Relaxed point defects in Be2GeSiN4 (I-4)

Each is one defect in a periodic cell, named by the atoms that it adds and removes. Nearby atoms may have rearranged, and its site needn't be the most stable one. Unless it was free, the lattice is the bulk crystal's, which may come from another functional.

Be in place of one Ge atom (Be25Ge11N48Si12, charge +2), loosely relaxed in r2SCAN:
96
Lattice="-6.1724 -6.1724 -4.1333 6.1724 -6.1724 -4.1333 4.1149 -4.1149 8.2666" pbc="T T T"
Be -0.131 -10.255 -6.259
N 0.454 -11.847 -5.5
N -1.088 -9.296 -5.212
N 3.011 -9.291 -5.147
Be -2.002 -10.331 -4.093
Ge -0.011 -8.23 -4.125
Ge 4.164 -8.202 -4.112
Be -2.057 -6.201 -4.13
Be 2.249 -10.045 -3.867
Be 0.003 -12.337 -3.705
N 5.137 -5.136 -3.205
N -1.007 -11.286 -3.069
N 1.061 -5.214 -3.059
N 3.068 -11.212 -3.042
N 1.062 -9.299 -3.032
N 5.203 -9.281 -3.007
N -1.071 -7.149 -3.044
N 3.132 -7.134 -2.987
N -3.128 -5.21 -2.986
Be 2.033 -12.325 -2.077
Si -0.02 -10.309 -2.057
Be -2.045 -8.254 -2.058
Be 6.321 -8.263 -2.121
Si -4.115 -6.33 -2.126
Si -0.003 -6.173 -2.06
Si 4.121 -6.014 -2.126
Be 2.043 -4.121 -2.094
Si 4.157 -10.276 -2.022
Be 2.07 -8.184 -2.011
Be -2.066 -4.131 -2.035
N 5.719 -6.678 -1.372
N 3.148 -13.3 -1.115
N 5.102 -11.355 -1.058
N 0.975 -11.344 -1.068
N -0.97 -9.224 -1.067
N 0.979 -7.226 -1.071
N -0.976 -5.11 -1.068
N 3.165 -5.105 -1.052
N 0.969 -3.157 -1.109
N 3.176 -9.203 -1.031
N -3.164 -7.238 -1.044
Ge 2.006 -14.338 -0.106
Ge 2.117 -2.139 -0.085
Be 4.108 -12.34 0
Ge 2.033 -10.301 0.016
Ge 6.187 -10.293 0.008
Be -0.009 -8.227 0.002
Be 8.185 -8.197 0.041
Ge -2.064 -6.157 0.003
Ge 2.066 -6.18 0.005
Be 0.022 -4.13 0.001
Be 3.923 -8.447 0.259
N 1.043 -1.042 0.933
N 5.098 -13.354 1.131
N 0.993 -13.313 1.065
N 3.129 -11.376 1.073
N 7.219 -11.388 1.092
N -3.133 -9.197 1.081
N 0.989 -9.2 1.083
N 5.109 -9.202 1.075
N 3.113 -7.276 1.095
N -1.004 -7.243 1.069
N 7.184 -7.219 1.063
N 1.011 -5.093 1.08
N 3.138 -3.162 1.079
Si 2.063 -12.347 2.049
Si -2.066 -8.219 2.049
Si 6.16 -12.349 2.091
Be -0.01 -10.292 2.059
Be 4.104 -10.309 2.098
Be 8.217 -10.281 2.056
Si 2.025 -8.237 2.102
Si 6.165 -8.191 2.051
Be 0.001 -6.178 2.07
Be 4.134 -6.173 2.089
Si 2.079 -4.13 2.073
N 1.106 -11.288 3.036
N -1.086 -9.282 3.036
N 7.108 -9.292 3.029
N 5.201 -11.287 3.082
N 3.012 -9.299 3.076
N 1.065 -7.179 3.084
N 5.185 -7.17 3.071
N 3.03 -5.189 3.068
N 1.1 -3.059 3.06
Be -2.052 -10.286 4.042
Be 6.156 -10.258 4.122
Ge 4.105 -8.233 4.142
Be 2.047 -6.186 4.148
Be 6.152 -6.166 4.142
Ge 4.104 -4.108 4.138
Ge -0.029 -8.242 4.15
N 3.031 -7.164 5.223
N 5.165 -5.203 5.211
Si 4.112 -6.189 6.184
N 3.139 -5.117 7.166

Be in place of one Ge atom (Be25Ge11N48Si12, charge -1, atomic moments summing to 0.7 μB), loosely relaxed in r2SCAN:
96
Lattice="-6.1724 -6.1724 -4.1333 6.1724 -6.1724 -4.1333 4.1149 -4.1149 8.2666" pbc="T T T"
Be 0.004 -10.341 -6.156
N 1.009 -11.346 -5.178
N -1.086 -9.292 -5.214
N 3.02 -9.299 -5.215
Be 2.011 -14.355 -4.125
Be -2.001 -10.342 -4.119
Be 2.007 -10.328 -4.134
Ge 0.001 -8.242 -4.134
Ge 4.109 -8.24 -4.137
Be -2.067 -6.176 -4.124
Be 0.13 -12.235 -3.989
N -1.017 -11.314 -3.102
N 3.055 -11.259 -3.062
N 1.062 -9.32 -3.056
N 5.174 -9.324 -3.066
N -5.174 -7.152 -3.068
N -1.059 -7.147 -3.061
N 3.061 -7.145 -3.057
N 1.061 -5.203 -3.062
N 5.17 -5.201 -3.072
N -3.072 -5.215 -3.045
Be 2.019 -12.352 -2.109
Si -0.022 -10.333 -2.109
Si 4.114 -10.29 -2.074
Be -2.061 -8.238 -2.066
Be 2.056 -8.234 -2.074
Be 6.208 -8.213 -2.055
Si 0 -6.176 -2.074
Si 4.127 -6.156 -2.072
Be -2.069 -4.128 -2.07
Be 2.065 -4.117 -2.07
Si -4.168 -6.168 -2.023
N 3.147 -13.341 -1.086
N 0.977 -11.348 -1.08
N 5.086 -11.348 -1.082
N -0.965 -9.238 -1.088
N 3.149 -9.222 -1.085
N 5.063 -7.303 -1.133
N -3.144 -7.24 -1.086
N 0.974 -7.233 -1.082
N -0.971 -5.118 -1.081
N 3.148 -5.114 -1.086
N 0.974 -3.121 -1.082
Ge 2.056 -14.399 -0.02
Be 4.114 -12.35 -0.004
Be 0.002 -12.345 -0.01
Ge 2.056 -10.288 -0.008
Ge 6.17 -10.281 -0.004
Be -0.001 -8.239 -0.014
Be 4.149 -8.207 0.042
Ge -2.07 -6.179 -0.009
Ge 2.07 -6.179 -0.005
Be 0.008 -4.122 -0.005
Ge 2.066 -2.065 0.002
Be -0.002 -0.007 0.001
N 7.195 -7.22 1.025
N 1.001 -13.318 1.072
N 5.107 -13.322 1.076
N 3.118 -11.374 1.072
N 7.228 -11.377 1.072
N -3.12 -9.202 1.074
N 0.999 -9.202 1.074
N 5.113 -9.205 1.083
N -0.999 -7.262 1.069
N 3.118 -7.263 1.078
N 1.004 -5.094 1.07
N 3.123 -3.154 1.073
Si 6.193 -8.181 2.019
Be 4.174 -6.157 2.018
Si 2.062 -12.351 2.066
Si 6.167 -12.354 2.06
Be -0.002 -10.291 2.064
Be 4.12 -10.285 2.063
Be 8.224 -10.279 2.06
Si -2.061 -8.233 2.061
Si 2.058 -8.232 2.066
Be 0.001 -6.177 2.062
Si 2.067 -4.121 2.065
N 7.137 -9.281 3.043
N 1.09 -3.065 3.05
N 1.087 -11.288 3.053
N 5.203 -11.291 3.055
N -1.087 -9.294 3.053
N 3.027 -9.292 3.057
N 1.082 -7.177 3.056
N 5.206 -7.168 3.056
N 3.03 -5.181 3.055
Be 6.172 -10.274 4.115
Ge -0.004 -8.239 4.142
Ge 4.122 -8.226 4.122
Be 2.06 -6.174 4.127
Ge 4.111 -4.111 4.123
N 3.055 -7.15 5.208
N 5.172 -5.202 5.207
Si 4.115 -6.175 6.196
N 3.137 -5.12 7.185

Be in place of one Ge atom (Be25Ge11N48Si12, charge +1, atomic moments summing to 0.7 μB), loosely relaxed in r2SCAN:
96
Lattice="-6.1724 -6.1724 -4.1333 6.1724 -6.1724 -4.1333 4.1149 -4.1149 8.2666" pbc="T T T"
N -1.026 -11.3 -7.337
Be -0.112 -10.297 -6.248
N 0.499 -11.825 -5.452
N -1.084 -9.298 -5.208
N 3.011 -9.295 -5.154
Be -1.997 -10.338 -4.091
Ge -0.011 -8.231 -4.125
Ge 4.157 -8.204 -4.112
Be -2.072 -6.195 -4.118
Be 2.232 -10.065 -3.884
Be 0.001 -12.337 -3.785
N -1.014 -11.302 -3.058
N 1.062 -5.215 -3.058
N 3.069 -11.216 -3.043
N 1.06 -9.3 -3.03
N 5.199 -9.285 -3.015
N -1.07 -7.149 -3.043
N 3.132 -7.13 -2.99
N -3.131 -5.214 -2.989
Be 2.023 -12.334 -2.087
Si -0.025 -10.32 -2.068
Be -2.056 -8.246 -2.056
Be 6.299 -8.221 -2.111
Si -4.162 -6.318 -2.118
Si -0.002 -6.173 -2.061
Si 4.168 -6.028 -2.118
Be 2.056 -4.128 -2.09
Si 4.156 -10.275 -2.028
Be 2.076 -8.184 -2.02
Be -2.073 -4.135 -2.043
N 5.677 -6.698 -1.32
N 3.148 -13.302 -1.112
N 5.101 -11.354 -1.06
N 0.975 -11.342 -1.066
N -0.973 -9.229 -1.069
N -3.17 -7.235 -1.053
N 0.978 -7.225 -1.07
N -0.978 -5.112 -1.07
N 3.171 -5.108 -1.061
N 0.972 -3.157 -1.111
N 3.174 -9.204 -1.036
Ge 2.015 -14.344 -0.091
Ge 2.111 -2.133 -0.073
Be 4.11 -12.347 0.001
Ge 2.037 -10.301 0.015
Ge 6.186 -10.288 0.007
Be -0.008 -8.23 -0.002
Be 8.178 -8.189 0.042
Ge -2.069 -6.164 -0.004
Ge 2.069 -6.171 0
Be 0.018 -4.124 0.002
Be 3.94 -8.426 0.242
N 1.034 -1.052 0.932
N 5.101 -13.35 1.123
N 0.994 -13.31 1.066
N 3.131 -11.374 1.075
N 7.216 -11.388 1.092
N -3.134 -9.194 1.084
N 0.992 -9.199 1.082
N 5.11 -9.201 1.079
N 3.111 -7.271 1.094
N -1.005 -7.245 1.065
N 7.187 -7.207 1.071
N 1.01 -5.092 1.079
N 3.138 -3.164 1.08
Si 6.172 -8.181 2.045
Si 2.069 -12.353 2.052
Si 6.159 -12.351 2.09
Be -0.007 -10.294 2.061
Be 4.107 -10.306 2.099
Be 8.214 -10.281 2.06
Si -2.065 -8.217 2.051
Si 2.029 -8.236 2.099
Be 0.001 -6.178 2.067
Be 4.146 -6.159 2.076
Si 2.072 -4.123 2.074
N 1.107 -11.293 3.036
N -1.083 -9.281 3.033
N 7.112 -9.285 3.03
N 5.205 -11.287 3.083
N 3.011 -9.297 3.078
N 1.066 -7.177 3.079
N 5.187 -7.17 3.074
N 3.023 -5.184 3.07
N 1.095 -3.055 3.062
Be -2.053 -10.287 4.052
Be 6.176 -10.264 4.135
Ge -0.026 -8.243 4.149
Ge 4.11 -8.234 4.141
Be 2.049 -6.182 4.145
Be 6.155 -6.166 4.141
Ge 4.101 -4.108 4.141
N 3.031 -7.166 5.22
N 5.163 -5.203 5.212
Si 4.11 -6.192 6.185
N 3.136 -5.122 7.164

Be in place of one Ge atom (Be25Ge11N48Si12, charge +2), loosely relaxed in HSE06:
96
Lattice="-6.1724 -6.1724 -4.1333 6.1724 -6.1724 -4.1333 4.1149 -4.1149 8.2666" pbc="T T T"
N -1.044 -11.291 -7.344
Be -0.149 -10.232 -6.282
N 0.435 -11.878 -5.537
N -1.086 -9.293 -5.21
N 3.019 -9.285 -5.147
Be -2.002 -10.327 -4.095
Ge -0.011 -8.226 -4.127
Ge 4.166 -8.198 -4.114
Be -2.056 -6.199 -4.135
Be 2.257 -10.035 -3.864
Be 0.002 -12.335 -3.61
N 1.057 -5.214 -3.063
N -1.021 -11.285 -3.049
N 3.073 -11.213 -3.043
N 1.053 -9.3 -3.035
N 5.201 -9.275 -3.009
N -1.07 -7.152 -3.048
N 3.128 -7.138 -2.992
N -3.123 -5.206 -2.992
Be 2.04 -12.322 -2.071
Be -2.041 -8.257 -2.058
Be 6.342 -8.288 -2.142
Si -4.09 -6.35 -2.146
Si -0.002 -6.174 -2.061
Si 4.098 -5.992 -2.147
Be 2.036 -4.118 -2.099
Si -0.023 -10.301 -2.049
Si 4.159 -10.277 -2.021
Be 2.072 -8.186 -2.014
Be -2.062 -4.129 -2.038
N 5.746 -6.643 -1.407
N 3.148 -13.301 -1.111
N 5.107 -11.351 -1.054
N 0.974 -11.343 -1.067
N -0.977 -9.225 -1.06
N 0.981 -7.225 -1.07
N -0.977 -5.113 -1.067
N 0.97 -3.156 -1.111
N 3.166 -9.211 -1.033
N -3.157 -7.235 -1.035
N 3.157 -5.106 -1.045
Ge 2.002 -14.331 -0.106
Ge 2.122 -2.147 -0.089
Be 4.113 -12.341 -0.001
Ge 2.029 -10.304 0.017
Ge 6.19 -10.295 0.01
Be -0.008 -8.227 0.003
Be 8.188 -8.203 0.043
Ge -2.057 -6.156 0.007
Ge 2.059 -6.179 0.007
Be 0.02 -4.129 -0.001
Be 3.909 -8.457 0.264
N 1.055 -1.06 0.926
N 5.106 -13.357 1.131
N 0.99 -13.312 1.064
N 3.128 -11.372 1.067
N 7.219 -11.385 1.09
N -3.131 -9.196 1.084
N 0.99 -9.203 1.08
N 5.111 -9.206 1.071
N 3.103 -7.273 1.097
N -1.003 -7.24 1.069
N 7.188 -7.224 1.08
N 1.011 -5.094 1.079
N 3.141 -3.162 1.078
Si 2.066 -12.347 2.044
Si 6.164 -12.344 2.094
Be -0.008 -10.291 2.059
Be 4.102 -10.311 2.097
Be 8.218 -10.284 2.058
Si -2.061 -8.217 2.05
Si 2.02 -8.239 2.103
Si 6.159 -8.203 2.058
Be 0.002 -6.178 2.073
Be 4.129 -6.168 2.095
Si 2.079 -4.129 2.072
N 1.107 -11.295 3.035
N -1.084 -9.279 3.039
N 7.113 -9.291 3.033
N 5.196 -11.287 3.082
N 3.013 -9.297 3.075
N 1.062 -7.18 3.088
N 5.181 -7.175 3.074
N 3.029 -5.182 3.076
N 1.1 -3.061 3.064
Be -2.05 -10.286 4.032
Be 6.158 -10.263 4.122
Ge -0.029 -8.243 4.148
Ge 4.104 -8.236 4.141
Be 2.05 -6.184 4.148
Be 6.149 -6.165 4.14
Ge 4.103 -4.108 4.146
N 3.033 -7.168 5.218
N 5.162 -5.2 5.211
Si 4.109 -6.19 6.18
N 3.142 -5.12 7.169

Be in place of one Ge atom (Be25Ge11N48Si12, charge +1, atomic moments summing to 0.7 μB), loosely relaxed in HSE06:
96
Lattice="-6.1724 -6.1724 -4.1333 6.1724 -6.1724 -4.1333 4.1149 -4.1149 8.2666" pbc="T T T"
N -1.035 -11.29 -7.342
Be -0.121 -10.292 -6.26
N 0.49 -11.836 -5.474
N -1.082 -9.298 -5.209
N 3.016 -9.287 -5.149
Be -1.997 -10.338 -4.092
Ge -0.01 -8.234 -4.126
Ge 4.16 -8.199 -4.108
Be -2.069 -6.197 -4.119
Be 2.24 -10.053 -3.875
Be 0.003 -12.336 -3.772
N -1.02 -11.301 -3.051
N 1.059 -5.214 -3.061
N 3.073 -11.213 -3.043
N 1.057 -9.3 -3.031
N 5.198 -9.283 -3.015
N -1.066 -7.153 -3.046
N 3.133 -7.132 -2.989
N -3.13 -5.213 -2.989
Be 2.023 -12.332 -2.085
Si -0.026 -10.319 -2.065
Be -2.053 -8.249 -2.056
Be 6.31 -8.227 -2.121
Si -4.158 -6.32 -2.122
Si -0.001 -6.174 -2.062
Si 4.164 -6.023 -2.123
Be 2.052 -4.127 -2.092
Si 4.158 -10.275 -2.024
Be 2.078 -8.184 -2.018
Be -2.071 -4.134 -2.04
N 5.688 -6.682 -1.343
N 3.148 -13.301 -1.111
N 5.105 -11.351 -1.057
N 0.974 -11.341 -1.064
N -0.974 -9.23 -1.066
N -3.166 -7.232 -1.052
N 0.981 -7.224 -1.069
N -0.979 -5.115 -1.068
N 3.168 -5.112 -1.06
N 0.973 -3.156 -1.112
N 3.17 -9.21 -1.03
Ge 2.011 -14.339 -0.096
Ge 2.114 -2.139 -0.077
Be 4.112 -12.346 0.001
Ge 2.033 -10.304 0.016
Ge 6.188 -10.286 0.007
Be -0.009 -8.229 -0.001
Be 8.179 -8.189 0.041
Ge -2.07 -6.161 -0.002
Ge 2.07 -6.173 -0.001
Be 0.018 -4.125 0.001
Be 3.93 -8.439 0.253
N 1.045 -1.061 0.928
N 5.105 -13.351 1.124
N 0.993 -13.311 1.065
N 3.127 -11.373 1.073
N 7.215 -11.385 1.092
N -3.131 -9.195 1.083
N 0.991 -9.202 1.082
N 5.111 -9.205 1.079
N 3.105 -7.274 1.095
N -1.007 -7.241 1.065
N 7.191 -7.208 1.077
N 1.013 -5.095 1.077
N 3.138 -3.164 1.079
Si 6.169 -8.182 2.046
Si 2.07 -12.354 2.052
Si 6.16 -12.349 2.092
Be -0.008 -10.293 2.062
Be 4.106 -10.308 2.099
Be 8.216 -10.28 2.06
Si -2.064 -8.216 2.052
Si 2.025 -8.238 2.101
Be 0.001 -6.177 2.068
Be 4.147 -6.159 2.078
Si 2.073 -4.123 2.073
N 1.107 -11.297 3.037
N -1.083 -9.279 3.036
N 7.111 -9.284 3.03
N 5.2 -11.288 3.083
N 3.011 -9.297 3.078
N 1.063 -7.181 3.084
N 5.184 -7.174 3.077
N 3.023 -5.182 3.073
N 1.094 -3.056 3.061
Be -2.052 -10.286 4.051
Be 6.174 -10.265 4.133
Ge 4.108 -8.236 4.14
Be 2.049 -6.181 4.146
Be 6.153 -6.166 4.141
Ge 4.101 -4.108 4.141
Ge -0.027 -8.245 4.152
N 3.033 -7.167 5.219
N 5.16 -5.201 5.211
Si 4.109 -6.191 6.185
N 3.138 -5.121 7.168

Be in place of one Ge atom (Be25Ge11N48Si12), loosely relaxed in HSE06:
96
Lattice="-6.1724 -6.1724 -4.1333 6.1724 -6.1724 -4.1333 4.1149 -4.1149 8.2666" pbc="T T T"
N -1.029 -11.3 -7.336
Be -0.09 -10.348 -6.243
N 0.568 -11.758 -5.384
N -1.081 -9.299 -5.211
N 3.003 -9.3 -5.157
Be -1.992 -10.346 -4.092
Ge -0.012 -8.241 -4.126
Ge 4.144 -8.207 -4.111
Be -2.08 -6.192 -4.111
Be 2.071 -6.156 -4.122
Be 0 -12.34 -3.878
Be 2.193 -10.106 -3.904
N 1.054 -5.216 -3.058
N -1.026 -11.303 -3.045
N 3.071 -11.221 -3.045
N 1.057 -9.3 -3.027
N 5.191 -9.289 -3.026
N -1.062 -7.149 -3.047
N 3.131 -7.131 -2.994
N -3.131 -5.218 -2.997
Be 2.014 -12.346 -2.095
Si -0.032 -10.329 -2.073
Be -2.063 -8.239 -2.056
Be 6.274 -8.173 -2.104
Si -4.216 -6.284 -2.099
Si -0.002 -6.175 -2.056
Si 4.218 -6.062 -2.097
Be 2.062 -4.133 -2.087
Si 4.153 -10.277 -2.034
Be 2.083 -8.188 -2.026
Be -2.082 -4.139 -2.045
N 5.609 -6.756 -1.247
N 3.153 -13.306 -1.106
N 0.977 -11.337 -1.063
N 5.104 -11.348 -1.059
N -0.971 -9.225 -1.067
N -3.175 -7.228 -1.07
N 0.984 -7.224 -1.067
N -0.981 -5.114 -1.068
N 3.175 -5.113 -1.077
N 0.973 -3.152 -1.11
N 3.181 -9.202 -1.033
Ge 2.019 -14.35 -0.085
Ge 2.105 -2.126 -0.065
Be 4.113 -12.351 0.003
Ge 2.043 -10.3 0.009
Ge 6.187 -10.279 0.008
Be -0.008 -8.228 -0.002
Be 8.171 -8.177 0.041
Ge -2.082 -6.169 -0.013
Ge 2.082 -6.164 -0.012
Be 0.015 -4.122 0.003
Be 3.979 -8.388 0.225
N 1.031 -1.053 0.933
N 0.997 -13.312 1.067
N 5.108 -13.349 1.113
N 3.131 -11.368 1.075
N 7.213 -11.385 1.089
N -3.129 -9.2 1.08
N 1.001 -9.198 1.08
N 5.114 -9.202 1.086
N 3.106 -7.269 1.092
N -1.01 -7.24 1.063
N 7.198 -7.206 1.083
N 1.016 -5.094 1.075
N 3.134 -3.159 1.077
Si 6.183 -8.172 2.043
Si 2.075 -12.357 2.053
Si 6.155 -12.351 2.088
Be -0.003 -10.293 2.061
Be 4.112 -10.302 2.097
Be 8.214 -10.281 2.064
Si -2.067 -8.217 2.05
Si 2.033 -8.233 2.098
Be 0.001 -6.175 2.063
Be 4.159 -6.147 2.063
Si 2.068 -4.114 2.073
N 1.106 -11.298 3.037
N -1.083 -9.282 3.03
N 7.113 -9.287 3.037
N 5.201 -11.291 3.086
N 3.014 -9.294 3.079
N 1.064 -7.178 3.08
N 5.189 -7.171 3.077
N 3.017 -5.177 3.074
N 1.088 -3.053 3.06
Ge -0.024 -8.251 4.148
Ge 4.115 -8.231 4.138
Be 2.05 -6.178 4.143
Be 6.161 -6.166 4.139
Ge 4.104 -4.106 4.134
N 3.032 -7.17 5.218
N 5.161 -5.2 5.21
Si 4.11 -6.193 6.183
N 3.133 -5.129 7.165
Be 4.116 -4.116 8.198

Be in place of one Ge atom (Be25Ge11N48Si12, charge -1, atomic moments summing to 0.7 μB), loosely relaxed in HSE06:
96
Lattice="-6.1724 -6.1724 -4.1333 6.1724 -6.1724 -4.1333 4.1149 -4.1149 8.2666" pbc="T T T"
Be 0.006 -10.335 -6.145
N 1.017 -11.341 -5.162
N -1.082 -9.282 -5.207
N 3.023 -9.293 -5.213
Be 2.016 -14.351 -4.124
Be -1.996 -10.335 -4.119
Be 2.013 -10.322 -4.141
Ge -4.104 -8.231 -4.125
Ge 0.003 -8.236 -4.13
Ge 4.107 -8.234 -4.138
Be -2.067 -6.171 -4.119
Be 0.182 -12.186 -3.957
N -1 -11.312 -3.104
N 3.06 -11.259 -3.062
N 1.061 -9.31 -3.053
N 5.169 -9.318 -3.065
N -5.174 -7.151 -3.062
N -1.054 -7.143 -3.059
N 3.061 -7.142 -3.061
N 1.059 -5.196 -3.06
N 5.173 -5.196 -3.068
N -3.077 -5.21 -3.041
Be 2.023 -12.353 -2.104
Si -0.017 -10.325 -2.103
Si 4.114 -10.292 -2.071
Be -2.058 -8.232 -2.064
Be 2.053 -8.231 -2.073
Be 6.201 -8.224 -2.062
Si 0.001 -6.171 -2.07
Si 4.124 -6.151 -2.071
Be -2.069 -4.123 -2.069
Be 2.065 -4.112 -2.066
Si -4.169 -6.165 -2.015
N 3.145 -13.342 -1.079
N 0.977 -11.342 -1.074
N 5.09 -11.343 -1.076
N -0.965 -9.237 -1.083
N 3.148 -9.224 -1.081
N 5.034 -7.328 -1.149
N -3.139 -7.234 -1.081
N 0.976 -7.226 -1.077
N -0.971 -5.115 -1.076
N 3.145 -5.114 -1.077
N 0.978 -3.112 -1.075
Ge 2.056 -14.399 -0.011
Be 0.003 -12.341 -0.007
Be 4.114 -12.348 0
Ge -2.059 -10.28 -0.007
Ge 2.056 -10.287 -0.006
Ge 6.173 -10.278 0
Be -0.001 -8.236 -0.01
Be 4.135 -8.217 0.037
Ge -2.066 -6.176 -0.006
Ge 2.068 -6.174 -0.002
Be 0.006 -4.118 -0.003
Be 0.001 -0.004 0.002
N 7.195 -7.204 1.023
N 1.005 -13.315 1.076
N 5.111 -13.32 1.077
N 3.117 -11.367 1.075
N 7.228 -11.371 1.073
N -3.118 -9.201 1.074
N 1.003 -9.201 1.075
N 5.117 -9.201 1.082
N -1 -7.258 1.071
N 3.115 -7.259 1.076
N 1.006 -5.09 1.073
N 3.125 -3.15 1.075
Si 6.193 -8.169 2.018
Be 4.179 -6.156 2.018
Si 2.065 -12.346 2.069
Si 6.169 -12.348 2.062
Be -0.001 -10.287 2.067
Be 4.122 -10.281 2.068
Be 8.224 -10.275 2.063
Si -2.062 -8.23 2.063
Si 2.059 -8.228 2.069
Be 0 -6.174 2.065
Si 2.068 -4.117 2.068
N 7.138 -9.269 3.041
N 1.087 -11.287 3.058
N 5.203 -11.287 3.059
N -1.084 -9.287 3.056
N 3.029 -9.284 3.063
N 1.082 -7.176 3.061
N 5.206 -7.164 3.06
N 3.036 -5.175 3.055
N 1.088 -3.064 3.053
Be 6.174 -10.27 4.117
Ge -0.003 -8.236 4.144
Ge 4.125 -8.221 4.123
Be 2.062 -6.17 4.128
N 3.059 -7.148 5.208
N 5.17 -5.196 5.208
Si 4.116 -6.172 6.199
N 3.138 -5.118 7.189

Be in place of one Ge atom (Be25Ge11N48Si12, charge -2), relaxed in HSE06:
96
Lattice="-6.1724 -6.1724 -4.1333 6.1724 -6.1724 -4.1333 4.1149 -4.1149 8.2666" pbc="T T T"
Be 0.016 -10.347 -6.142
N 1.038 -11.316 -5.164
N -1.085 -9.283 -5.208
N 3.033 -9.285 -5.212
Be 2.003 -10.34 -4.151
Be 2.007 -14.346 -4.119
Ge -4.115 -8.226 -4.118
Ge 0.006 -8.245 -4.131
Ge 4.108 -8.229 -4.121
Be -2.065 -6.172 -4.122
Be 6.171 -6.173 -4.121
N -1.026 -11.309 -3.105
N 3.063 -11.261 -3.06
N 1.062 -9.313 -3.052
N 5.174 -9.318 -3.061
N -5.174 -7.141 -3.06
N -1.052 -7.146 -3.062
N 3.068 -7.131 -3.05
N 1.056 -5.197 -3.061
N 5.173 -5.202 -3.061
N -3.067 -5.212 -3.046
Be 2.001 -12.364 -2.126
Si -0.023 -10.349 -2.127
Si 4.113 -10.285 -2.073
Be -2.058 -8.234 -2.063
Be 2.063 -8.232 -2.075
Si 0.002 -6.173 -2.069
Be -2.068 -4.121 -2.066
Be 2.071 -4.121 -2.064
Be 6.155 -8.173 -2.01
Si 4.178 -6.199 -2.011
Si -4.176 -6.149 -2.007
N 3.147 -13.348 -1.074
N 0.971 -11.348 -1.076
N 5.09 -11.343 -1.078
N -0.959 -9.241 -1.088
N 3.145 -9.23 -1.08
N -3.138 -7.233 -1.086
N 0.976 -7.226 -1.076
N -0.971 -5.118 -1.076
N 3.143 -5.113 -1.085
N 0.976 -3.111 -1.076
N 5.137 -7.201 -1.031
Be 0.004 -12.344 -0.014
Be 4.114 -12.349 -0.003
Ge -2.056 -10.28 -0.016
Ge 2.056 -10.289 -0.019
Ge 6.17 -10.272 0.001
Be 0 -8.239 -0.015
Be 4.174 -8.18 -0.02
Ge -2.073 -6.177 -0.006
Ge 2.076 -6.17 -0.005
Be 6.174 -6.173 -0.002
Be 4.167 -4.172 0.018
Be 0 -4.112 0.004
N 7.202 -7.21 1.027
N 1.004 -13.318 1.074
N 5.116 -13.313 1.074
N 3.112 -11.369 1.073
N 7.228 -11.371 1.072
N -3.111 -9.205 1.075
N 1.003 -9.206 1.073
N 5.116 -9.205 1.084
N -1 -7.259 1.071
N 3.112 -7.26 1.072
N 1.005 -5.09 1.073
N 3.117 -3.144 1.076
Si 6.202 -8.168 2.007
Be 4.177 -6.154 2.006
Si 2.062 -12.349 2.069
Si 6.173 -12.349 2.067
Be 0 -10.288 2.065
Be 4.124 -10.28 2.061
Be 8.225 -10.276 2.065
Si -2.063 -8.23 2.065
Si 2.063 -8.228 2.059
Be 0.001 -6.173 2.064
Si 2.061 -4.111 2.069
N 7.137 -9.276 3.045
N 1.084 -11.289 3.059
N 5.202 -11.289 3.059
N -1.08 -9.286 3.055
N 3.029 -9.286 3.06
N 1.083 -7.18 3.059
N 5.206 -7.169 3.056
N 3.028 -5.174 3.058
N 1.087 -3.062 3.057
Be 6.187 -10.28 4.131
Ge -0.001 -8.237 4.148
Ge 4.127 -8.222 4.118
Ge 8.232 -8.241 4.129
Be 2.06 -6.17 4.128
N 3.061 -7.148 5.206
N 5.169 -5.198 5.206
Si 4.114 -6.17 6.2
N 3.139 -5.117 7.192
